Relaxed structures: P63/mmc Cd(10-11) on Fm-3m CaO(100)

5 cells of Cd(10-11) on 8 of CaO(100), with [1-10-1] along [01-3]; the film is strained by +1.7% and −0.9% in the plane and −0.5% along its normal. The learned potential PET-MAD placed the film on the substrate, for up to three pairs of terminations. DFT then relaxed up to 6 Å on each side of the interface, with the rest of the substrate held and the rest of the film rigid, and the same atoms of each slab alone.

The interface (Ca64Cd50O64), relaxed in r2SCAN+rVV10:
178
Lattice="3.3892 6.7783 0 -10.1675 6.7783 0 0 0 43.2" pbc="T T F"
Ca -1.694 1.692 6.81
O -3.39 3.386 6.841
O -0.001 3.386 6.841
Ca -5.083 5.081 6.81
Ca -1.694 5.081 6.81
Ca 1.696 5.081 6.81
O -6.779 6.775 6.841
O -3.39 6.775 6.841
O -0.001 6.775 6.841
O 3.389 6.775 6.841
Ca -8.472 8.47 6.81
Ca -5.083 8.47 6.81
Ca -1.694 8.47 6.81
O -6.779 10.165 6.841
O -3.39 10.165 6.841
Ca -5.083 11.859 6.81
Ca 0.001 -0.001 9.176
O -1.695 1.694 9.186
Ca -3.389 3.388 9.176
Ca 0.001 3.388 9.176
O -5.085 5.084 9.186
O -1.695 5.084 9.186
O 1.694 5.084 9.186
Ca -6.778 6.777 9.176
Ca -3.388 6.777 9.176
Ca 0.001 6.777 9.176
O -8.474 8.473 9.186
O -5.085 8.473 9.186
O -1.695 8.473 9.186
Ca -6.778 10.166 9.176
Ca -3.388 10.166 9.176
O -5.085 11.862 9.186
O 0 0 11.567
Ca -1.695 1.695 11.567
O -3.389 3.389 11.567
O 0 3.389 11.567
Ca -5.084 5.084 11.567
Ca -1.695 5.084 11.567
Ca 1.695 5.084 11.567
O -6.778 6.778 11.567
O -3.389 6.778 11.567
O 0 6.778 11.567
Ca -8.473 8.473 11.567
Ca -5.084 8.473 11.567
Ca -1.695 8.473 11.567
O -6.778 10.168 11.567
O -3.389 10.168 11.567
Ca -5.084 11.862 11.567
Ca 0 0 13.964
O -1.695 1.695 13.964
Ca -3.389 3.389 13.964
Ca 0 3.389 13.964
O -5.084 5.084 13.964
O -1.695 5.084 13.964
O 1.695 5.084 13.964
Ca -6.778 6.778 13.964
Ca -3.389 6.778 13.964
Ca 0 6.778 13.964
O -8.473 8.473 13.964
O -5.084 8.473 13.964
O -1.695 8.473 13.964
Ca -6.778 10.168 13.964
Ca -3.389 10.168 13.964
O -5.084 11.862 13.964
O 0 0 16.36
Ca -1.695 1.695 16.36
O -3.389 3.389 16.36
O 0 3.389 16.36
Ca -5.084 5.084 16.36
Ca -1.695 5.084 16.36
Ca 1.695 5.084 16.36
O -6.778 6.778 16.36
O -3.389 6.778 16.36
O 0 6.778 16.36
Ca -8.473 8.473 16.36
Ca -5.084 8.473 16.36
Ca -1.695 8.473 16.36
O -6.778 10.168 16.36
O -3.389 10.168 16.36
Ca -5.084 11.862 16.36
Ca 0 0 18.757
O -1.695 1.695 18.757
Ca -3.389 3.389 18.757
Ca 0 3.389 18.757
O -5.084 5.084 18.757
O -1.695 5.084 18.757
O 1.695 5.084 18.757
Ca -6.778 6.778 18.757
Ca -3.389 6.778 18.757
Ca 0 6.778 18.757
O -8.473 8.473 18.757
O -5.084 8.473 18.757
O -1.695 8.473 18.757
Ca -6.778 10.168 18.757
Ca -3.389 10.168 18.757
O -5.084 11.862 18.757
Ca -1.697 1.685 21.139
O 0.005 3.385 21.13
Ca -1.7 5.095 21.129
Ca 1.701 5.095 21.137
O -3.397 6.774 21.148
Ca -8.464 8.457 21.14
Ca -5.08 8.474 21.15
Ca -1.697 8.482 21.132
Ca -5.078 11.852 21.134
O -0.001 0.005 21.163
O -3.382 3.398 21.155
Ca -5.087 5.078 21.153
O -6.771 6.779 21.159
O 0.008 6.777 21.158
O -6.786 10.155 21.155
O -3.388 10.166 21.161
Ca 0.006 3.395 23.428
O -1.687 8.485 23.412
O -5.082 11.847 23.408
O -1.674 1.704 23.488
Ca -3.431 3.355 23.53
O -5.08 5.083 23.533
O -1.7 5.105 23.459
O 1.675 5.075 23.479
Ca -6.808 6.719 23.532
Ca -3.349 6.825 23.506
O -8.454 8.459 23.515
O -5.084 8.45 23.509
Ca -6.739 10.199 23.524
Ca 0.002 6.82 23.565
Ca -3.39 10.164 23.611
Ca -6.774 13.505 23.577
Cd -1.783 4.985 25.825
Cd -8.381 8.575 25.883
Cd -1.316 2.139 26.019
Cd -4.856 5.357 26.025
Cd -5.185 8.211 25.963
Cd 1.27 4.663 26.089
Cd -6.249 10.599 26.842
Cd -6.836 13.324 27.055
Cd -3.847 3.018 27.2
Cd 0.232 7.068 27.211
Cd -2.711 7.303 27.241
Cd -3.367 10.217 27.284
Cd -7.274 6.374 27.359
Cd 0.617 2.269 28.48
Cd -0.812 4.772 28.527
Cd -4.283 8.297 29.526
Cd -5.433 11.178 29.548
Cd -3.32 5.509 29.724
Cd -2.092 2.618 29.818
Cd 2.954 6.819 29.929
Cd -7.13 8.565 30.023
Cd -1.698 9.762 30.029
Cd -6.227 5.781 30.09
Cd 1.558 4.331 30.206
Cd -0.233 6.973 30.264
Cd 0.136 2.032 32.06
Cd -1.219 4.743 32.06
Cd -8.676 6.099 32.06
Cd -2.575 7.455 32.06
Cd -3.931 10.166 32.06
Cd -3.084 2.117 32.576
Cd -4.44 4.829 32.576
Cd 1.661 6.184 32.576
Cd -5.796 7.54 32.576
Cd -7.151 10.251 32.576
Cd 0.518 3.912 34.425
Cd -6.939 5.268 34.425
Cd -0.838 6.623 34.425
Cd -8.294 7.979 34.425
Cd -2.194 9.334 34.425
Cd -1.065 1.422 34.898
Cd -2.42 4.133 34.898
Cd -3.776 6.845 34.898
Cd -5.132 9.556 34.898
Cd -6.487 12.268 34.898
Cd -4.877 4.593 36.487
Cd 1.224 5.949 36.487
Cd -6.233 7.304 36.487
Cd -0.132 8.66 36.487
Cd -7.588 10.016 36.487

The strained slab of P63/mmc Cd(10-11) alone (Cd50), relaxed in r2SCAN+rVV10:
50
Lattice="3.3892 6.7783 0 -10.1675 6.7783 0 0 0 24" pbc="T T F"
Cd -1.085 3.358 6.75
Cd 1.057 5.465 6.674
Cd -8.22 9.566 6.831
Cd -2.01 6.011 6.865
Cd -0.278 0.741 6.986
Cd -6.243 11.737 7.479
Cd -2.583 8.582 7.703
Cd -3.779 3.825 7.974
Cd 0.291 7.847 8.049
Cd -5.558 9.119 8.011
Cd -4.699 6.476 8.146
Cd -7.72 7.085 8.328
Cd -3.384 11.162 8.378
Cd -0.52 5.044 9.269
Cd 0.614 2.394 9.418
Cd 2.913 6.776 10.392
Cd -5.652 11.052 10.541
Cd -2.002 2.743 10.556
Cd -3.105 5.577 10.606
Cd -4.24 8.337 10.597
Cd -1.57 9.782 10.927
Cd -6.19 5.736 11.055
Cd -7.285 8.457 11.062
Cd 1.552 4.395 11.204
Cd -0.119 7.094 11.155
Cd 0.21 2.086 12.948
Cd -1.145 4.797 12.948
Cd -8.602 6.152 12.948
Cd -2.501 7.508 12.948
Cd -3.857 10.22 12.948
Cd -3.01 2.171 13.464
Cd -4.366 4.882 13.464
Cd 1.735 6.238 13.464
Cd -5.722 7.593 13.464
Cd -7.077 10.305 13.464
Cd 0.592 3.965 15.313
Cd -6.864 5.321 15.313
Cd -0.764 6.676 15.313
Cd -8.22 8.032 15.313
Cd -2.12 9.388 15.313
Cd -0.991 1.476 15.786
Cd -2.346 4.187 15.786
Cd -3.702 6.898 15.786
Cd -5.058 9.61 15.786
Cd -6.413 12.321 15.786
Cd -4.803 4.646 17.375
Cd 1.298 6.002 17.375
Cd -6.159 7.358 17.375
Cd -0.058 8.713 17.375
Cd -7.514 10.069 17.375

The interface (Ca64Cd50O64), relaxed in r2SCAN+rVV10:
178
Lattice="3.3892 6.7783 0 -10.1675 6.7783 0 0 0 43.2" pbc="T T F"
Ca -1.694 1.692 6.933
Ca -5.083 5.081 6.933
Ca -1.694 5.081 6.933
Ca 1.696 5.081 6.933
Ca -8.472 8.47 6.933
Ca -5.083 8.47 6.933
Ca -1.694 8.47 6.933
Ca -5.083 11.859 6.933
O -3.39 3.386 6.964
O -0.001 3.386 6.964
O -6.779 6.775 6.964
O -3.39 6.775 6.964
O -0.001 6.775 6.964
O 3.389 6.775 6.964
O -6.779 10.165 6.964
O -3.39 10.165 6.964
Ca 0.001 -0.001 9.299
O -1.695 1.694 9.308
Ca -3.389 3.388 9.299
Ca 0.001 3.388 9.299
O -5.085 5.084 9.308
O -1.695 5.084 9.308
O 1.694 5.084 9.308
Ca -6.778 6.777 9.299
Ca -3.388 6.777 9.299
Ca 0.001 6.777 9.299
O -8.474 8.473 9.308
O -5.085 8.473 9.308
O -1.695 8.473 9.308
Ca -6.778 10.166 9.299
Ca -3.388 10.166 9.299
O -5.085 11.862 9.308
O 0 0 11.69
Ca -1.695 1.695 11.69
O -3.389 3.389 11.69
O 0 3.389 11.69
Ca -5.084 5.084 11.69
Ca -1.695 5.084 11.69
Ca 1.695 5.084 11.69
O -6.778 6.778 11.69
O -3.389 6.778 11.69
O 0 6.778 11.69
Ca -8.473 8.473 11.69
Ca -5.084 8.473 11.69
Ca -1.695 8.473 11.69
O -6.778 10.168 11.69
O -3.389 10.168 11.69
Ca -5.084 11.862 11.69
Ca 0 0 14.087
O -1.695 1.695 14.087
Ca -3.389 3.389 14.087
Ca 0 3.389 14.087
O -5.084 5.084 14.087
O -1.695 5.084 14.087
O 1.695 5.084 14.087
Ca -6.778 6.778 14.087
Ca -3.389 6.778 14.087
Ca 0 6.778 14.087
O -8.473 8.473 14.087
O -5.084 8.473 14.087
O -1.695 8.473 14.087
Ca -6.778 10.168 14.087
Ca -3.389 10.168 14.087
O -5.084 11.862 14.087
O 0 0 16.483
Ca -1.695 1.695 16.483
O -3.389 3.389 16.483
O 0 3.389 16.483
Ca -5.084 5.084 16.483
Ca -1.695 5.084 16.483
Ca 1.695 5.084 16.483
O -6.778 6.778 16.483
O -3.389 6.778 16.483
O 0 6.778 16.483
Ca -8.473 8.473 16.483
Ca -5.084 8.473 16.483
Ca -1.695 8.473 16.483
O -6.778 10.168 16.483
O -3.389 10.168 16.483
Ca -5.084 11.862 16.483
Ca 0 0 18.88
O -1.695 1.695 18.88
Ca -3.389 3.389 18.88
Ca 0 3.389 18.88
O -5.084 5.084 18.88
O -1.695 5.084 18.88
O 1.695 5.084 18.88
Ca -6.778 6.778 18.88
Ca -3.389 6.778 18.88
Ca 0 6.778 18.88
O -8.473 8.473 18.88
O -5.084 8.473 18.88
O -1.695 8.473 18.88
Ca -6.778 10.168 18.88
Ca -3.389 10.168 18.88
O -5.084 11.862 18.88
Ca -5.086 5.086 21.247
Ca -1.699 1.7 21.266
O -3.388 3.386 21.269
O -0.005 3.382 21.285
Ca -1.698 5.091 21.273
Ca 1.692 5.069 21.257
O -10.165 6.78 21.27
O -6.798 6.779 21.265
O -3.379 6.778 21.276
O -0.005 6.778 21.282
Ca -8.474 8.474 21.276
Ca -5.086 8.479 21.25
Ca -1.698 8.463 21.27
O -6.787 10.166 21.282
O -3.385 10.165 21.265
Ca -5.085 11.855 21.266
O -5.092 5.076 23.533
O -5.094 8.476 23.518
O -1.704 1.702 23.606
Ca -3.408 3.417 23.625
O -1.699 5.085 23.634
O 1.692 5.074 23.554
Ca 3.341 6.742 23.612
Ca -6.734 6.78 23.632
O -1.675 8.457 23.636
Ca -3.389 10.168 23.643
O -5.078 11.864 23.622
Ca 0.007 3.406 23.677
Ca 0.036 6.748 23.663
Ca -3.463 6.792 23.681
O -8.495 8.462 23.673
Ca -6.768 10.155 23.704
Cd -1.535 8.302 26.039
Cd -8.805 8.151 26.081
Cd -4.945 12.014 26.119
Cd -1.94 5.188 26.158
Cd -1.886 2.007 26.26
Cd -4.107 9.27 26.738
Cd -4.657 4.428 26.808
Cd 2.522 6.097 26.909
Cd -6.028 7.029 26.985
Cd -6.916 10.027 27.249
Cd 0.338 3.783 27.352
Cd -0.155 6.682 28.054
Cd -3.586 6.524 28.832
Cd -6.793 4.858 28.93
Cd -1.906 9.032 28.926
Cd -8.183 7.645 29.002
Cd -2.063 4.019 29.186
Cd -1.044 1.25 29.267
Cd -5.211 9.032 29.502
Cd -6.526 11.877 29.49
Cd 0.978 5.48 30.834
Cd -4.718 4.215 31.094
Cd -0.152 8.182 31.131
Cd -6.201 6.819 31.192
Cd -7.767 9.674 31.17
Cd -0.64 2.959 31.664
Cd -1.995 5.67 31.664
Cd -9.452 7.026 31.664
Cd -3.351 8.382 31.664
Cd -4.707 11.093 31.664
Cd -3.159 3.39 33.582
Cd -4.515 6.101 33.582
Cd 1.586 7.457 33.582
Cd -5.87 8.813 33.582
Cd -7.226 11.524 33.582
Cd -0.288 4.819 34.052
Cd -7.745 6.174 34.052
Cd -1.644 7.53 34.052
Cd -9.1 8.886 34.052
Cd -3 10.241 34.052
Cd -1.369 2.571 36.068
Cd -2.725 5.282 36.068
Cd -4.08 7.994 36.068
Cd -5.436 10.705 36.068
Cd -6.792 13.416 36.068
Cd 1.61 4.053 36.411
Cd -5.846 5.409 36.411
Cd 0.254 6.765 36.411
Cd -7.202 8.12 36.411
Cd -1.101 9.476 36.411

The strained slab of P63/mmc Cd(10-11) alone (Cd50), relaxed in r2SCAN+rVV10:
50
Lattice="3.3892 6.7783 0 -10.1675 6.7783 0 0 0 23.04" pbc="T T F"
Cd 0.194 1.648 6.472
Cd -1.161 4.359 6.472
Cd -2.517 7.071 6.472
Cd -3.873 9.782 6.472
Cd -5.228 12.493 6.472
Cd -2.789 1.859 6.949
Cd -4.145 4.571 6.949
Cd 1.956 5.926 6.949
Cd -5.5 7.282 6.949
Cd -6.856 9.993 6.949
Cd 0.825 3.667 8.676
Cd -6.632 5.023 8.676
Cd -0.531 6.378 8.676
Cd -7.987 7.734 8.676
Cd -1.887 9.09 8.676
Cd -0.986 1.077 9.407
Cd -2.342 3.788 9.407
Cd -3.697 6.5 9.407
Cd -5.053 9.211 9.407
Cd -6.409 11.922 9.407
Cd -4.964 4.164 11.159
Cd 1.137 5.52 11.159
Cd -6.319 6.876 11.159
Cd -0.219 8.231 11.159
Cd -7.675 9.587 11.159
Cd -0.654 2.937 11.725
Cd -2.01 5.648 11.725
Cd -9.466 7.003 11.725
Cd -3.366 8.359 11.725
Cd -4.721 11.07 11.725
Cd -3.173 3.368 13.643
Cd -4.529 6.079 13.643
Cd 1.572 7.435 13.643
Cd -5.885 8.79 13.643
Cd -7.24 11.502 13.643
Cd -0.303 4.796 14.113
Cd -7.759 6.152 14.113
Cd -1.658 7.508 14.113
Cd -9.115 8.863 14.113
Cd -3.014 10.219 14.113
Cd -1.383 2.549 16.13
Cd -2.739 5.26 16.13
Cd -4.095 7.971 16.13
Cd -5.45 10.683 16.13
Cd -6.806 13.394 16.13
Cd 1.596 4.031 16.472
Cd -5.861 5.387 16.472
Cd 0.24 6.742 16.472
Cd -7.216 8.098 16.472
Cd -1.116 9.454 16.472
